Computed properties of HgIn4P4Te (R3m)

HgIn4P4Te was modelled from HgIn4As4Se (R3m; itself a constructed crystal) by replacing Se by Te, then replacing As by P.

We optimised the atoms and lattice with plane-wave r2SCAN in VASP, keeping the symmetry. We then ran the hybrid HSE06 (VASP) on the result. For comparison we relaxed it with PBEsol (VASP) and the machine-learned potential MACE-MPA-0.

Computing times, on virtual CPUs of a shared AMD EPYC server
Method | k-points | One run
r2SCAN (VASP) | 7×7×7 | 3.6 min on 6 CPUs
PBEsol (VASP) | 7×7×7 | 3.9 min on 2 CPUs
r2SCAN+D3(BJ) (VASP) | 7×7×7 | 24 min on 2 CPUs
TASK (VASP) | 7×7×7 | 43 min on 2 CPUs
HSE06 (VASP) | 4×4×4 | 20 min on 16 CPUs
MACE-MPA-0 | n/a | under 1 s on 1 CPU
One run is the wall time to compute the 10-atom cell from scratch, at fixed geometry with those k-points, plus any analysis of its bands, orbitals and charges, which differs between methods.

Spin-orbit coupling is left out of the properties listed below, though the crystal holds Hg and Te. The formation energy's elemental references include orthorhombic P.

The crystal is trigonal (R3m). Its primitive cell in extended XYZ format, in Å:
10
Lattice="0 3.6666 2.1169 0 -3.6666 2.1169 17.6442 1.2222 -2.1169" pbc="T T T"
P 2.751 0 0
P 12.894 0 0
P 6.124 -1.222 2.117
P 9.508 1.222 2.117
Te 16.51 2.444 0
In 10.322 0 0
In 3.551 -1.222 2.117
In 13.702 2.444 0
In 6.939 1.222 2.117
Hg 0.291 0 0

Hg has 1 P at 2.46 and 3 Te at 2.83 Å.

Band gap (eV): r2SCAN gives 0.00, HSE06 gives 0.34, PBEsol gives 0.00
Formation energy (eV/atom): r2SCAN gives −0.302, PBEsol gives −0.162, MACE-MPA-0 gives −0.187
Volume per atom (Å³): r2SCAN gives 27.39, PBEsol gives 26.99, MACE-MPA-0 gives 28.37
Bulk modulus (GPa): MACE-MPA-0 gives 59

It has no band gap in r2SCAN.

At 0 K, MACE-MPA-0 finds no imaginary vibration in a supercell of 40 atoms.